Relaxed crystal structures

Fe4Mo3O13 (P1), relaxed in r2SCAN+U:
{"group": "P1", "cell": {"a": 7.637, "b": 8.15, "c": 8.156, "alpha": 83.88, "beta": 84.42, "gamma": 89.57}, "sites": [["Fe", "1a", 0, 0, 0], ["Fe", "1a", 0.0292, 0.7301, 0.7196], ["Fe", "1a", 0.6872, 0.9868, 0.7563], ["Fe", "1a", 0.7453, 0.6663, 0.0644], ["Mo", "1a", 0.3325, 0.7601, 0.9921], ["Mo", "1a", 0.8475, 0.9099, 0.3792], ["Mo", "1a", 0.9078, 0.3518, 0.8088], ["O", "1a", 0.0204, 0.86, 0.5077], ["O", "1a", 0.0711, 0.2131, 0.8821], ["O", "1a", 0.1697, 0.8507, 0.1238], ["O", "1a", 0.215, 0.6497, 0.8613], ["O", "1a", 0.458, 0.9174, 0.8694], ["O", "1a", 0.4821, 0.6345, 0.0995], ["O", "1a", 0.6705, 0.9661, 0.5177], ["O", "1a", 0.7498, 0.2233, 0.7415], ["O", "1a", 0.7857, 0.7413, 0.2765], ["O", "1a", 0.8128, 0.4628, 0.97], ["O", "1a", 0.8655, 0.848, 0.8864], ["O", "1a", 0.9025, 0.0725, 0.2236], ["O", "1a", 0.9923, 0.5011, 0.6499]]}

FeO (Pm-3n), relaxed in r2SCAN+U:
{"group": "Pm-3n", "cell": {"a": 5.704}, "sites": [["Fe", "6c", 0.25, 0, 0.5], ["O", "6d", 0.25, 0.5, 0]]}

AgFeO2 (Pna21), relaxed in r2SCAN+U:
{"group": "Pna2_1", "cell": {"a": 5.579, "b": 7.094, "c": 5.624}, "sites": [["Ag", "4a", 0.4439, 0.1397, 0.495], ["Fe", "4a", 0.075, 0.1242, -0.011], ["O", "4a", 0.0453, 0.0799, 0.3157], ["O", "4a", 0.3988, 0.1587, 0.9103]]}

AgFeO2 (I-4m2), relaxed in r2SCAN+U:
{"group": "I-4m2", "cell": {"a": 3.147, "c": 12.303}, "sites": [["Fe", "2a", 0, 0, 0], ["Ag", "2c", 0, 0.5, 0.25], ["O", "4f", 0, 0.5, 0.0824]]}

HgFeO2 (P21/c), relaxed in r2SCAN+U:
{"group": "P2_1/a", "cell": {"a": 6.157, "b": 3.857, "c": 10.778, "beta": 98.05}, "sites": [["Fe", "4e", 0.1462, 0.7478, 0.0865], ["Hg", "4e", 0.9708, 0.9106, 0.3841], ["O", "4e", 0.9258, 0.7301, 0.2073], ["O", "4e", 0.1358, 0.248, 0.044]]}

HgFe2NbO6 (Immm), relaxed in r2SCAN+U:
{"group": "Immm", "cell": {"a": 9.206, "b": 3.796, "c": 21.733}, "sites": [["Hg", "4i", 0, 0, 0.0585], ["Fe", "8m", 0.1713, 0, 0.2034], ["Nb", "4j", 0.5, 0, 0.1936], ["O", "4i", 0, 0, 0.1516], ["O", "8m", 0.3348, 0, 0.1461], ["O", "4i", 0, 0, 0.2786], ["O", "8m", 0.3379, 0, 0.2702]]}

HgFe2NbO6 (P-1), relaxed in r2SCAN+U:
{"group": "P-1", "cell": {"a": 3.802, "b": 9.198, "c": 10.599, "alpha": 113.45, "beta": 98.54, "gamma": 90.04}, "sites": [["Hg", "2i", 0.2266, 0.0603, 0.112], ["Fe", "2i", 0.2892, 0.9684, 0.6049], ["Fe", "2i", 0.2906, 0.6282, 0.6059], ["Nb", "2i", 0.3069, 0.3084, 0.6275], ["O", "2i", 0.2196, 0.7205, 0.4351], ["O", "2i", 0.2327, 0.3896, 0.4525], ["O", "2i", 0.2331, 0.0666, 0.4524], ["O", "2i", 0.3407, 0.8539, 0.7258], ["O", "2i", 0.3493, 0.1915, 0.734], ["O", "2i", 0.3494, 0.5226, 0.734]]}

HgFe2VO6 (P-1), relaxed in r2SCAN+U:
{"group": "P-1", "cell": {"a": 3.722, "b": 8.972, "c": 10.696, "alpha": 112.98, "beta": 97.72, "gamma": 90.03}, "sites": [["Hg", "2i", 0.2208, 0.0599, 0.1123], ["Fe", "2i", 0.2892, 0.9643, 0.6002], ["Fe", "2i", 0.2901, 0.6289, 0.601], ["V", "2i", 0.2973, 0.3052, 0.6192], ["O", "2i", 0.2268, 0.7216, 0.4386], ["O", "2i", 0.2293, 0.387, 0.4516], ["O", "2i", 0.2297, 0.0679, 0.4516], ["O", "2i", 0.3395, 0.8568, 0.7291], ["O", "2i", 0.3371, 0.2015, 0.7205], ["O", "2i", 0.3373, 0.5031, 0.7204]]}

YFe2O4 (P2/m), relaxed in r2SCAN+U:
{"group": "P2/m", "cell": {"a": 6.077, "b": 3.469, "c": 8.658, "beta": 104.46}, "sites": [["Y", "1a", 0, 0, 0], ["Y", "1e", 0.5, 0.5, 0], ["Fe", "2m", 0.2119, 0, 0.6382], ["Fe", "2n", 0.7091, 0.5, 0.6411], ["O", "2m", 0.1141, 0, 0.3898], ["O", "2n", 0.6359, 0.5, 0.3793], ["O", "2m", 0.2885, 0, 0.8701], ["O", "2n", 0.7872, 0.5, 0.8791]]}

HgFe2TaO6 (P-1), relaxed in r2SCAN+U:
{"group": "P-1", "cell": {"a": 3.801, "b": 9.195, "c": 10.733, "alpha": 114.25, "beta": 98.65, "gamma": 90.02}, "sites": [["Hg", "2i", 0.2268, 0.0579, 0.1117], ["Fe", "2i", 0.2914, 0.9728, 0.6072], ["Fe", "2i", 0.2921, 0.6303, 0.6078], ["Ta", "2i", 0.3063, 0.309, 0.6231], ["O", "2i", 0.2189, 0.7189, 0.4349], ["O", "2i", 0.2325, 0.3872, 0.4529], ["O", "2i", 0.2327, 0.0675, 0.4528], ["O", "2i", 0.3426, 0.8583, 0.7255], ["O", "2i", 0.3514, 0.1959, 0.7325], ["O", "2i", 0.3515, 0.5267, 0.7325]]}
